Relaxed structures: P4/nmm ZrSiS(001) on Fm-3m Cu(100)

5 cells of ZrSiS(001) on 10 of Cu(100), with [2-10] along [01-2]; the film is strained by +0.7% and +0.7% in the plane and −0.3% along its normal. The learned potential PET-MAD placed the film on the substrate, for up to three pairs of terminations. DFT then relaxed up to 6 Å on each side of the interface, with the rest of the substrate held and the rest of the film rigid, and the same atoms of each slab alone.

The interface (70 Cu, 20 S, 20 Si and 20 Zr atoms), relaxed in r2SCAN+rVV10:
130
Lattice="2.5239 7.5718 0 -7.5718 2.5239 0 0 0 40.32" pbc="T T F"
Cu -5.048 2.523 6.788
Cu -2.524 2.523 6.788
Cu 0 2.523 6.788
Cu -5.048 5.047 6.788
Cu -2.524 5.047 6.788
Cu 0 5.047 6.788
Cu -5.048 7.571 6.788
Cu -2.524 7.57 6.788
Cu 0 7.57 6.788
Cu 2.524 7.571 6.788
Cu -1.263 1.261 8.506
Cu -6.311 3.785 8.506
Cu -3.787 3.785 8.506
Cu -1.263 3.784 8.506
Cu 1.261 3.784 8.506
Cu -3.787 6.308 8.506
Cu -1.263 6.308 8.506
Cu 1.261 6.308 8.506
Cu -3.787 8.832 8.506
Cu -1.263 8.832 8.506
Cu 0.001 0.001 10.284
Cu -5.047 2.525 10.284
Cu -2.523 2.525 10.284
Cu 0.001 2.525 10.284
Cu -5.047 5.049 10.284
Cu -2.523 5.049 10.284
Cu 0.001 5.049 10.284
Cu -5.047 7.573 10.284
Cu -2.523 7.573 10.284
Cu 0.001 7.573 10.284
Cu -3.786 1.262 12.038
Cu -1.262 1.262 12.038
Cu -6.31 3.786 12.038
Cu -3.786 3.786 12.038
Cu -1.262 3.786 12.038
Cu 1.262 3.786 12.038
Cu -3.786 6.31 12.038
Cu -1.262 6.31 12.038
Cu 1.262 6.31 12.038
Cu -3.786 8.834 12.038
Cu -2.522 7.571 13.847
Cu 0.001 0.009 13.858
Cu -5.043 2.531 13.85
Cu -2.513 2.523 13.86
Cu 0.001 2.523 13.881
Cu -5.056 5.048 13.858
Cu -2.526 5.04 13.851
Cu 0.001 5.037 13.86
Cu -5.054 7.574 13.851
Cu 0.008 7.567 13.851
Cu -1.26 1.236 15.703
Cu -3.766 1.259 15.655
Cu -6.285 3.783 15.701
Cu -3.784 3.786 15.68
Cu -1.282 3.786 15.704
Cu 1.267 3.805 15.703
Cu -3.802 6.309 15.657
Cu -1.261 6.291 15.659
Cu 1.264 6.309 15.681
Cu -3.784 8.85 15.654
Cu 0 2.521 17.438
Cu -2.519 7.571 17.35
Cu 0.007 0.029 17.504
Cu -5.027 2.521 17.48
Cu -2.489 2.52 17.495
Cu -5.08 5.05 17.506
Cu 0.001 5.009 17.498
Cu -2.536 5.052 17.492
Cu -5.041 7.585 17.483
Cu -0.001 7.551 17.492
S -3.512 2.024 19.502
S -3.967 5.476 19.499
S -0.42 6.046 19.508
S -4.54 9.024 19.492
S 0.045 2.486 19.64
Zr -5.505 3.494 20.477
Zr -1.975 4.002 20.476
Zr -6.01 7.032 20.476
Zr -2.479 7.535 20.454
Zr 1.054 8.038 20.478
Si -1.724 2.233 22.626
Si -7.271 3.24 22.625
Si -3.739 3.748 22.62
Si -0.208 4.257 22.625
Si -5.755 5.264 22.625
Si -2.226 5.77 22.613
Si 1.309 6.272 22.62
Si -4.242 7.283 22.612
Si -0.714 7.786 22.613
Si -2.729 9.298 22.612
Zr -3.487 1.982 24.804
Zr 0.046 2.486 24.804
Zr -3.992 5.515 24.804
Zr -0.459 6.02 24.804
Zr -4.497 9.049 24.804
S -5.506 3.496 25.68
S -1.973 4 25.68
S -6.011 7.029 25.68
S -2.478 7.534 25.68
S 1.056 8.039 25.68
S -3.488 1.982 27.655
S 0.046 2.487 27.655
S -3.993 5.516 27.655
S -0.459 6.02 27.655
S -4.497 9.049 27.655
Zr -5.507 3.496 28.531
Zr -1.973 4.001 28.531
Zr -6.012 7.029 28.531
Zr -2.478 7.534 28.531
Zr 1.055 8.039 28.531
Si -1.725 2.233 30.685
Si -7.275 3.247 30.687
Si -3.742 3.751 30.687
Si -0.208 4.256 30.687
Si -5.763 5.262 30.685
Si -2.229 5.767 30.685
Si 1.304 6.272 30.685
Si -4.247 7.285 30.687
Si -0.713 7.79 30.687
Si -2.734 9.3 30.685
Zr -3.488 1.986 32.842
Zr 0.045 2.49 32.842
Zr -3.993 5.519 32.842
Zr -0.46 6.024 32.842
Zr -4.498 9.053 32.842
S -5.507 3.5 33.783
S -1.974 4.005 33.783
S -6.012 7.033 33.783
S -2.479 7.538 33.783
S 1.055 8.043 33.783

The strained slab of P4/nmm ZrSiS(001) alone (20 S, 20 Si and 20 Zr atoms), relaxed in r2SCAN+rVV10:
60
Lattice="2.5239 7.5718 0 -7.5718 2.5239 0 0 0 28" pbc="T T F"
S -3.474 1.972 6.837
S 0.06 2.477 6.837
S -3.978 5.506 6.837
S -0.445 6.01 6.837
S -4.483 9.039 6.837
Zr -5.493 3.487 7.809
Zr -1.959 3.991 7.809
Zr -5.997 7.02 7.809
Zr -2.464 7.525 7.809
Zr 1.07 8.03 7.809
Si -1.707 2.225 9.965
Si -7.26 3.234 9.965
Si -3.726 3.739 9.965
Si -0.193 4.243 9.965
Si -5.745 5.253 9.965
Si -2.212 5.758 9.965
Si 1.322 6.263 9.965
Si -4.231 7.272 9.965
Si -0.697 7.777 9.965
Si -2.717 9.292 9.965
Zr -3.474 1.972 12.142
Zr 0.06 2.476 12.142
Zr -3.978 5.505 12.142
Zr -0.445 6.01 12.142
Zr -4.483 9.038 12.142
S -5.493 3.486 13.018
S -1.959 3.99 13.018
S -5.998 7.019 13.018
S -2.464 7.524 13.018
S 1.069 8.028 13.018
S -3.474 1.972 14.994
S 0.059 2.477 14.994
S -3.979 5.505 14.994
S -0.445 6.01 14.994
S -4.484 9.039 14.994
Zr -5.493 3.486 15.87
Zr -1.96 3.99 15.87
Zr -5.998 7.019 15.87
Zr -2.465 7.524 15.87
Zr 1.069 8.029 15.87
Si -1.711 2.223 18.024
Si -7.262 3.237 18.026
Si -3.728 3.741 18.026
Si -0.195 4.246 18.026
Si -5.749 5.252 18.024
Si -2.216 5.757 18.024
Si 1.318 6.262 18.024
Si -4.233 7.275 18.026
Si -0.7 7.78 18.026
Si -2.72 9.29 18.024
Zr -3.475 1.975 20.181
Zr 0.059 2.48 20.181
Zr -3.979 5.509 20.181
Zr -0.446 6.014 20.181
Zr -4.484 9.042 20.181
S -5.494 3.49 21.122
S -1.96 3.994 21.122
S -5.998 7.023 21.122
S -2.465 7.528 21.122
S 1.069 8.033 21.122
